Relaxed structures: BaAuIn2Si

In BaAuIn2Si, every In atom was replaced by Mg, Zn or Ga. Each began in the structure of BaAuIn2Si, and the atoms and the lattice relaxed within its symmetry.

BaAuIn2Si (I4mm), relaxed in WC (Quantum ESPRESSO):
{"group": "I4mm", "cell": {"a": 4.64, "c": 11.418}, "sites": [["Au", "2a", 0, 0, 0.6173], ["Ba", "2a", 0, 0, 0.0001], ["In", "4b", 0, 0.5, 0.2553], ["Si", "2a", 0, 0, 0.4034]]}

BaAuIn2Si (I4mm), relaxed in MS-PBEl (VASP):
{"group": "I4mm", "cell": {"a": 4.667, "c": 11.573}, "sites": [["Au", "2a", 0, 0, 0.6175], ["Ba", "2a", 0, 0, 0], ["In", "4b", 0, 0.5, 0.2544], ["Si", "2a", 0, 0, 0.4051]]}

BaAuIn2Si (I4mm), relaxed in MS2 (GPAW):
{"group": "I4mm", "cell": {"a": 4.629, "c": 11.516}, "sites": [["Au", "2a", 0, 0, 0.619], ["Ba", "2a", 0, 0, 0.9993], ["In", "4b", 0, 0.5, 0.2547], ["Si", "2a", 0, 0, 0.4037]]}

BaAuIn2Si (I4mm), relaxed in HSE06 (our DFT code):
{"group": "I4mm", "cell": {"a": 4.652, "c": 11.646}, "sites": [["Au", "2a", 0, 0, 0.6154], ["Ba", "2a", 0, 0, 0.0009], ["In", "4b", 0, 0.5, 0.2557], ["Si", "2a", 0, 0, 0.4036]]}

BaAuIn2Si (I4mm), relaxed in HSEsol (our DFT code):
{"group": "I4mm", "cell": {"a": 4.597, "c": 11.495}, "sites": [["Au", "2a", 0, 0, 0.6164], ["Ba", "2a", 0, 0, 0.9998], ["In", "4b", 0, 0.5, 0.2556], ["Si", "2a", 0, 0, 0.4039]]}

BaAuMg2Si (I4mm), relaxed in WC (Quantum ESPRESSO):
{"group": "I4mm", "cell": {"a": 4.557, "c": 11.544}, "sites": [["Au", "2a", 0, 0, 0.6172], ["Ba", "2a", 0, 0, 0.9997], ["Mg", "4b", 0, 0.5, 0.259], ["Si", "2a", 0, 0, 0.3965]]}

BaAuMg2Si (I4mm), relaxed in MS2 (GPAW):
{"group": "I4mm", "cell": {"a": 4.568, "c": 11.638}, "sites": [["Au", "2a", 0, 0, 0.6173], ["Ba", "2a", 0, 0, 0.0003], ["Mg", "4b", 0, 0.5, 0.26], ["Si", "2a", 0, 0, 0.3938]]}

BaAuMg2Si (I4mm), relaxed in HSEsol (our DFT code):
{"group": "I4mm", "cell": {"a": 4.54, "c": 11.618}, "sites": [["Au", "2a", 0, 0, 0.6155], ["Ba", "2a", 0, 0, 0.9989], ["Mg", "4b", 0, 0.5, 0.2605], ["Si", "2a", 0, 0, 0.396]]}

BaAuZn2Si (I4mm), relaxed in WC (Quantum ESPRESSO):
{"group": "I4mm", "cell": {"a": 4.394, "c": 10.771}, "sites": [["Au", "2a", 0, 0, 0.6215], ["Ba", "2a", 0, 0, 0.0027], ["Si", "2a", 0, 0, 0.3836], ["Zn", "4b", 0, 0.5, 0.2617]]}

BaAuZn2Si (I4mm), relaxed in MS2 (GPAW):
{"group": "I4mm", "cell": {"a": 4.408, "c": 10.849}, "sites": [["Au", "2a", 0, 0, 0.6237], ["Ba", "2a", 0, 0, 0.0022], ["Si", "2a", 0, 0, 0.3835], ["Zn", "4b", 0, 0.5, 0.2609]]}

BaAuZn2Si (I4mm), relaxed in HSE06 (our DFT code):
{"group": "I4mm", "cell": {"a": 4.445, "c": 11.009}, "sites": [["Au", "2a", 0, 0, 0.6193], ["Ba", "2a", 0, 0, 0.0016], ["Si", "2a", 0, 0, 0.3852], ["Zn", "4b", 0, 0.5, 0.2626]]}

BaAuZn2Si (I4mm), relaxed in HSEsol (our DFT code):
{"group": "I4mm", "cell": {"a": 4.398, "c": 10.835}, "sites": [["Au", "2a", 0, 0, 0.6203], ["Ba", "2a", 0, 0, 0.0018], ["Si", "2a", 0, 0, 0.3849], ["Zn", "4b", 0, 0.5, 0.2622]]}

BaAuGa2Si (I4mm), relaxed in PBEsol (our DFT code):
{"group": "I4mm", "cell": {"a": 4.485, "c": 10.582}, "sites": [["Au", "2a", 0, 0, 0.6278], ["Ba", "2a", 0, 0, 0.0008], ["Ga", "4b", 0, 0.5, 0.2558], ["Si", "2a", 0, 0, 0.3911]]}

BaAuGa2Si (I4mm), relaxed in WC (Quantum ESPRESSO):
{"group": "I4mm", "cell": {"a": 4.502, "c": 10.589}, "sites": [["Au", "2a", 0, 0, 0.6277], ["Ba", "2a", 0, 0, 0.0014], ["Ga", "4b", 0, 0.5, 0.2559], ["Si", "2a", 0, 0, 0.3904]]}

BaAuGa2Si (I4mm), relaxed in MS-PBEl (VASP):
{"group": "I4mm", "cell": {"a": 4.535, "c": 10.664}, "sites": [["Au", "2a", 0, 0, 0.6294], ["Ba", "2a", 0, 0, 0.001], ["Ga", "4b", 0, 0.5, 0.2543], ["Si", "2a", 0, 0, 0.3924]]}

BaAuGa2Si (I4mm), relaxed in MS2 (GPAW):
{"group": "I4mm", "cell": {"a": 4.507, "c": 10.686}, "sites": [["Au", "2a", 0, 0, 0.6297], ["Ba", "2a", 0, 0, 0.0001], ["Ga", "4b", 0, 0.5, 0.255], ["Si", "2a", 0, 0, 0.3915]]}

BaAuGa2Si (I4mm), relaxed in HSE06 (our DFT code):
{"group": "I4mm", "cell": {"a": 4.524, "c": 10.766}, "sites": [["Au", "2a", 0, 0, 0.6268], ["Ba", "2a", 0, 0, 0.0012], ["Ga", "4b", 0, 0.5, 0.256], ["Si", "2a", 0, 0, 0.3913]]}

BaAuGa2Si (I4mm), relaxed in HSEsol (our DFT code):
{"group": "I4mm", "cell": {"a": 4.455, "c": 10.697}, "sites": [["Au", "2a", 0, 0, 0.6281], ["Ba", "2a", 0, 0, 0.9991], ["Ga", "4b", 0, 0.5, 0.2552], ["Si", "2a", 0, 0, 0.3937]]}

BaAuMg2Si (I4mm), held on the lattice of BaAuIn2Si, relaxed in r2SCAN (our DFT code):
{"group": "I4mm", "cell": {"a": 4.661, "c": 11.619}, "sites": [["Au", "2a", 0, 0, 0.6181], ["Ba", "2a", 0, 0, 0.0002], ["Mg", "4b", 0, 0.5, 0.2592], ["Si", "2a", 0, 0, 0.3947]]}

BaAuMg2Si (I4mm), held on the lattice of BaAuIn2Si, relaxed in PBEsol (our DFT code):
{"group": "I4mm", "cell": {"a": 4.616, "c": 11.463}, "sites": [["Au", "2a", 0, 0, 0.6176], ["Ba", "2a", 0, 0, 0.9995], ["Mg", "4b", 0, 0.5, 0.2586], ["Si", "2a", 0, 0, 0.3971]]}

BaAuMg2Si (I4mm), held on the lattice of BaAuIn2Si, relaxed in WC (Quantum ESPRESSO):
{"group": "I4mm", "cell": {"a": 4.639, "c": 11.425}, "sites": [["Au", "2a", 0, 0, 0.6184], ["Ba", "2a", 0, 0, 0.9994], ["Mg", "4b", 0, 0.5, 0.2584], ["Si", "2a", 0, 0, 0.3968]]}

BaAuMg2Si (I4mm), held on the lattice of BaAuIn2Si, relaxed in MS2 (GPAW):
{"group": "I4mm", "cell": {"a": 4.629, "c": 11.516}, "sites": [["Au", "2a", 0, 0, 0.6182], ["Ba", "2a", 0, 0, 0.0001], ["Mg", "4b", 0, 0.5, 0.2595], ["Si", "2a", 0, 0, 0.3939]]}

BaAuMg2Si (I4mm), held on the lattice of BaAuIn2Si, relaxed in HSE06 (our DFT code):
{"group": "I4mm", "cell": {"a": 4.653, "c": 11.64}, "sites": [["Au", "2a", 0, 0, 0.6165], ["Ba", "2a", 0, 0, 0.9987], ["Mg", "4b", 0, 0.5, 0.2604], ["Si", "2a", 0, 0, 0.3953]]}

BaAuMg2Si (I4mm), held on the lattice of BaAuIn2Si, relaxed in HSEsol (our DFT code):
{"group": "I4mm", "cell": {"a": 4.598, "c": 11.493}, "sites": [["Au", "2a", 0, 0, 0.6165], ["Ba", "2a", 0, 0, 0.9987], ["Mg", "4b", 0, 0.5, 0.26], ["Si", "2a", 0, 0, 0.3962]]}
